Relaxed surfaces of Cu2ZnSiS4 (I-42m)

Miller indices refer to the conventional cell with roughly a = 5.2 Å, c = 10.5 Å. A slab's termination, or an adsorbate's site, needn't be the most stable one. Unless it was free, the lattice is the bulk crystal's, which may come from another functional.

A (102) slab (12 Cu, 24 S, 6 Si and 6 Zn atoms), relaxed in r2SCAN+rVV10:
48
Lattice="5.205 0 0 0 14.746 0 0 0 23.5071" pbc="T T F"
S 3.945 7.482 6.738
S 3.688 0 6.804
S 3.899 11.258 7.129
S 4.018 3.708 7.169
Cu 2.855 1.865 7.646
Zn 2.919 5.731 7.577
Cu 3.06 9.256 7.633
Si 3.065 13.051 7.816
Cu 4.928 7.395 8.754
Cu 4.851 14.718 8.762
S 1.08 1.867 8.95
Si 5.151 3.713 8.949
S 1.258 13.012 8.903
S 1.116 5.515 9.033
Zn 0.014 10.938 9.03
S 1.371 9.105 9.107
S 3.939 3.762 10.747
Zn 2.537 1.896 10.805
Cu 2.536 5.568 10.817
S 3.815 7.464 10.789
Cu 2.564 12.91 10.752
Si 2.578 9.205 10.873
S 3.786 10.997 10.913
S 3.932 14.738 10.873
Si 5.18 0.053 12.634
S 1.33 9.266 12.634
S 1.184 13.007 12.594
S 1.212 1.794 12.719
Cu 5.138 3.69 12.69
Zn 5.14 7.362 12.702
S 1.336 5.496 12.76
Cu 5.166 11.094 12.755
S 3.973 0.153 14.4
S 3.718 3.744 14.474
Zn 2.616 13.066 14.477
Si 2.548 5.545 14.558
S 3.683 7.391 14.557
S 3.861 10.993 14.604
Cu 2.248 9.286 14.745
Cu 2.326 1.863 14.753
Si 0.462 10.953 15.691
Cu 0.458 0.002 15.874
Zn 0.317 3.527 15.93
Cu 0.253 7.393 15.861
S 1.416 5.55 16.338
S 1.297 12.746 16.378
S 1.086 9.258 16.703
S 1.342 1.776 16.769

A (112) slab (8 Cu, 16 S, 4 Si and 4 Zn atoms), relaxed in r2SCAN+rVV10 with the first 12 atoms held:
32
Lattice="6.3887 0 0 0 7.361 0 0 0 26.0504" pbc="T T F"
Zn 2.148 0 12.224
Cu 5.342 1.84 12.224
Si 2.148 3.681 12.224
Cu 5.342 5.521 12.224
S 0.108 3.681 12.889
S 3.198 1.961 12.964
S 3.198 5.4 12.964
S 6.357 0 13.087
Si 0.028 0 15.232
Cu 3.222 1.84 15.232
Zn 0.028 3.681 15.232
Cu 3.222 5.521 15.232
S 4.198 0 6.945
Si 4.246 0 8.899
Cu 1.053 1.768 9.693
Zn 4.315 3.681 9.658
Cu 1.053 5.593 9.693
S 2.293 0 9.902
S 5.293 1.689 9.913
S 5.293 5.672 9.913
S 2.07 3.681 10.066
S 4.376 0 15.876
S 1.085 1.707 16
S 1.085 5.654 16
S 4.225 3.681 16.102
Zn 4.746 0 18.136
Cu 0.727 2.311 18.115
Cu 0.727 5.05 18.115
Si 4.129 3.681 18.272
S 2.176 3.681 19.084
S 5.153 1.982 19.154
S 5.153 5.379 19.154

A (001) slab (6 Cu, 12 S, 3 Si and 3 Zn atoms), relaxed in r2SCAN+rVV10:
24
Lattice="5.205 0 0 0 5.205 0 0 0 29.8059" pbc="T T F"
Cu 0 2.603 8.053
S 1.359 1.028 8.338
S 3.846 4.177 8.338
Zn 2.603 2.603 9.634
Si 0 0 9.668
S 4 1.232 10.965
S 1.205 3.973 10.965
Cu 2.603 0 12.271
Cu 0 2.603 12.307
S 1.39 1.382 13.617
S 3.815 3.824 13.617
Zn 0 0 14.903
Si 2.603 2.603 14.903
S 3.815 1.382 16.189
S 1.39 3.824 16.189
Cu 2.603 0 17.535
Cu 0 2.603 17.499
S 1.205 1.232 18.84
S 4 3.973 18.84
Si 0 0 20.138
Zn 2.603 2.603 20.172
S 3.846 1.028 21.468
S 1.359 4.177 21.468
Cu 0 2.603 21.753

A (101) slab (12 Cu, 24 S, 6 Si and 6 Zn atoms), relaxed in r2SCAN+rVV10 with the first 18 atoms held:
48
Lattice="6.3887 0 0 -2.148 9.5072 0 0 0 28.1156" pbc="T T F"
Zn 4.268 0.946 11.729
Zn 0 5.699 11.729
S 2.089 0.4 12.397
S 4.209 5.153 12.397
Cu 1.074 2.371 12.893
Cu 3.194 7.124 12.893
S 5.318 1.996 13.543
S 1.05 6.75 13.543
Si 4.268 3.795 14.058
Si 0 8.549 14.058
S 2.228 3.374 14.573
S 4.348 8.128 14.573
Cu 5.342 0.467 15.222
Cu 1.074 5.22 15.222
S 5.318 4.658 15.719
S 1.05 9.412 15.719
Zn 2.148 1.892 16.387
Zn 4.268 6.645 16.387
S -0.06 4.117 7.616
S 1.954 8.664 7.575
Zn 5.931 0.078 8.302
Cu 3.508 1.028 8.603
Cu -1.138 5.724 8.704
S 3.055 5.699 8.679
S 1.271 1.242 8.886
Si 0.084 3.06 9.338
Si 2.08 7.398 9.366
S 0.013 7.179 9.931
S 4.447 2.452 9.969
Cu 3.246 4.352 10.476
Cu -1.109 9.092 10.492
S 3.142 8.441 10.991
S 1.108 3.765 11.098
S -0.026 1.405 17.038
S 2.085 6.088 17.111
Cu 5.41 3.411 17.645
Cu 1.105 8.091 17.605
S 3.222 2.937 18.152
S -1.093 7.743 18.17
Si 2.039 4.643 18.743
Si 0.108 0.143 18.78
S 2.23 9.272 19.231
S 0.108 4.253 19.431
Cu 5.04 5.939 19.412
Cu 2.738 1.29 19.514
Zn 2.802 7.328 19.977
S 3.159 5.272 20.513
S 0.924 0.722 20.564

A (321) slab (32 Cu, 64 S, 16 Si and 16 Zn atoms), relaxed in r2SCAN+rVV10 with the first 48 atoms held:
128
Lattice="12.7773 0 0 2.1756 15.4856 0 0 0 25.5802" pbc="T T F"
S 6.309 2.276 10.692
S 12.697 2.276 10.692
Si 4.268 2.922 10.85
Si 10.657 2.922 10.85
S 3.246 11.436 10.914
S 9.635 11.436 10.914
Cu 7.49 12.126 11.208
Cu 13.879 12.126 11.208
S 4.328 5.006 11.36
S 10.716 5.006 11.36
Zn 2.148 5.844 11.565
Zn 8.537 5.844 11.565
S 7.514 14.301 11.864
S 13.903 14.301 11.864
Cu 5.37 15.048 11.923
Cu 11.759 15.048 11.923
S 2.068 8.12 12.122
S 8.457 8.12 12.122
S 3.218 1.795 12.344
S 9.607 1.795 12.344
Si 6.416 8.767 12.28
Si 12.805 8.767 12.28
Cu 1.074 2.485 12.638
Cu 7.463 2.485 12.638
S 6.476 10.85 12.79
S 12.864 10.85 12.79
Zn 4.296 11.689 12.995
Zn 10.685 11.689 12.995
S 1.098 4.659 13.294
S 7.487 4.659 13.294
Cu 5.342 5.407 13.353
Cu 11.731 5.407 13.353
S 4.216 13.965 13.552
S 10.605 13.965 13.552
Si 2.176 14.611 13.71
Si 8.564 14.611 13.71
S 5.366 7.639 13.774
S 11.755 7.639 13.774
Cu 3.222 8.329 14.068
Cu 9.611 8.329 14.068
S 6.448 1.209 14.22
S 12.837 1.209 14.22
Zn 4.268 2.047 14.425
Zn 10.657 2.047 14.425
S 3.246 10.504 14.724
S 9.635 10.504 14.724
Cu 7.49 11.251 14.783
Cu 13.879 11.251 14.783
S 6.568 3.559 6.825
Cu 6.121 1.533 7.239
S 10.522 6.12 7.523
S 9.812 12.121 7.472
S 3.204 12.293 7.538
S 4.157 6.34 7.658
S 11.973 0.078 7.809
Zn 4.65 4.066 7.827
S 7.481 15.192 7.925
Cu 7.915 13.036 8.054
Cu 14.107 13.429 8.114
S 8.604 8.966 8.212
S 2.189 9.072 8.155
Si 8.997 6.936 8.55
Si 2.497 7.076 8.679
Cu 10.049 0.248 8.781
Cu 3.461 0.428 8.837
Zn 7.595 3.317 8.87
S 9.75 2.563 8.964
S 3.207 2.674 8.987
Zn 6.73 9.783 9.207
Zn 13.075 9.84 9.192
S 6.309 11.982 9.175
S 12.741 12.04 9.21
Si 10.608 12.545 9.298
Si 4.191 12.574 9.302
S 7.509 5.709 9.49
S 0.997 5.808 9.458
Cu 1.285 3.629 9.617
Cu 11.31 6.374 9.607
Cu 5.26 6.288 9.705
S 10.693 14.636 9.929
S 4.282 14.635 9.984
Zn 8.471 15.409 9.983
Zn 14.854 15.46 9.961
Cu 3.067 9.145 10.291
Cu 9.471 9.194 10.344
S 5.333 8.473 10.431
S 11.729 8.501 10.425
S 4.164 4.313 14.949
S 10.594 4.308 14.989
Si 2.103 4.943 15.198
Si 8.529 4.919 15.189
S 7.492 13.494 15.199
S 13.883 13.484 15.192
S 8.54 7.04 15.628
S 2.144 7.059 15.623
Cu 11.681 14.109 15.587
Cu 5.3 14.173 15.602
Zn 6.268 7.604 16.033
Zn 12.671 7.698 16.009
S 9.676 0.846 16.191
S 3.338 0.896 16.219
Cu 7.427 1.649 16.333
Cu 1.143 1.675 16.279
S 6.229 10.037 16.258
S 12.616 10.107 16.279
Si 4.237 10.786 16.639
Si 10.605 10.82 16.645
S 1.178 3.886 16.744
S 7.642 3.862 16.761
Zn 2.574 14.017 16.844
Cu 5.378 4.2 16.908
Zn 8.89 14.095 16.91
Cu 11.744 4.423 17.049
Cu 3.623 7.549 17.233
Cu 10.013 7.561 17.223
S 4.446 12.834 17.273
S 10.773 12.868 17.282
Si 4.894 1.952 17.419
Si 11.108 1.564 17.608
Cu 1.462 10.028 17.615
Cu 7.853 10.03 17.593
S 5.381 6.369 17.671
S 11.856 6.572 17.754
S 0.077 0.458 18
S 6.384 0.527 18.069
S 3.447 9.609 18.213
S 9.83 9.628 18.216
S 10.769 3.17 18.731

A (110) slab (6 Cu, 12 S, 3 Si and 3 Zn atoms), relaxed in r2SCAN+rVV10:
24
Lattice="6.3887 0 0 -2.148 6.0168 0 0 0 25.1816" pbc="T T F"
S 1.262 3.702 6.963
Cu -0.699 3.396 7.66
S 2.181 0.817 8.698
Si 1.951 2.96 8.757
S 4.034 3.678 8.929
Zn -1.888 5.88 9.353
S 1.051 3.703 10.604
Cu 0.85 5.986 10.638
Cu 5.279 3.034 10.722
S 5.207 0.741 10.889
S 1.96 0.617 12.591
Zn 2.058 2.972 12.591
S 4.238 3.865 12.591
Si 4.133 6.014 12.591
S 5.207 0.741 14.293
Cu 5.279 3.034 14.459
Cu 0.85 5.986 14.544
S 1.051 3.703 14.577
Zn -1.888 5.88 15.829
S 4.034 3.678 16.252
Si 1.951 2.96 16.425
S 2.181 0.817 16.483
Cu -0.699 3.396 17.522
S 1.262 3.702 18.219

A (103) slab (8 Cu, 16 S, 4 Si and 4 Zn atoms), relaxed in r2SCAN+rVV10 with the first 12 atoms held:
32
Lattice="5.205 0 0 -2.6025 9.3929 0 0 0 25.3833" pbc="T T F"
S 1.216 4.628 10.747
Cu 0 6.518 11.079
S 1.387 8.266 11.506
Zn 2.603 0.74 11.802
S 3.989 2.607 12.099
Cu 2.603 4.355 12.526
S -1.387 6.245 12.857
Si 2.603 7.97 13.249
S 1.216 0.301 13.641
Cu 0 2.191 13.973
S 1.387 3.939 14.399
Zn 0 5.806 14.696
S 1.282 5.604 7.15
S 1.152 9.102 7.527
Si 0.488 7.228 8.085
S 4.1 3.212 8.533
Cu 2.883 1.35 8.704
Zn 2.671 4.974 8.882
S -1.266 7.017 9.244
Cu 2.326 8.7 9.433
S 1.126 1.123 9.992
Si -0.022 2.925 10.329
S 1.302 7.731 14.951
Cu -0.281 9.391 15.641
S 3.792 1.873 15.735
Si 2.642 3.648 16.143
S -1.498 5.507 16.499
Cu 2.891 7.673 16.452
Zn 0.391 1.421 17.137
Cu 0.091 4.594 17.542
S -1.146 8.977 17.692
S 1.65 3.247 17.997

A (211) slab (10 Cu, 20 S, 5 Si and 5 Zn atoms), relaxed in r2SCAN+rVV10 with the first 14 atoms held:
40
Lattice="6.3887 0 0 0.0276 9.7468 0 0 0 25.1833" pbc="T T F"
Zn 2.148 5.571 10.729
S 3.218 1.451 10.906
Cu 1.074 2.091 11.297
S 2.068 7.741 11.614
Si 0.028 8.357 11.865
S 1.098 4.146 12.266
Cu 5.342 4.876 12.433
S 0.059 0.597 12.675
Zn 4.268 1.396 13.001
S 5.366 7.023 13.178
Cu 3.222 7.662 13.569
S 4.188 3.565 13.886
Si 2.148 4.181 14.137
S 3.246 9.717 14.538
S 4.138 6.485 6.784
S 3.307 2.732 7.643
Si 2.58 7.089 7.904
S 2.232 9.168 7.887
Cu 1.462 3.667 8.406
S 1.028 5.818 8.646
Cu 4.968 6.361 8.857
Zn 0.33 0.083 8.974
S 6.318 2.288 9.282
Si 4.187 2.801 9.475
S 5.343 8.36 10.008
Cu 3.098 9.069 10.017
S 4.327 4.79 10.402
Cu 1.084 0.69 14.763
S 2.035 6.191 14.918
Zn 6.117 6.71 15.411
S 1.35 2.869 15.597
Cu 5.588 3.382 15.817
S 6.207 9.011 15.994
Si 4.201 0.005 16.485
Cu 3.396 6.388 16.634
Zn 3.347 3.713 16.715
S 5.259 5.316 17.043
Cu 1.456 8.882 17.298
S 4.566 1.876 17.403
S 3.419 8.362 17.873
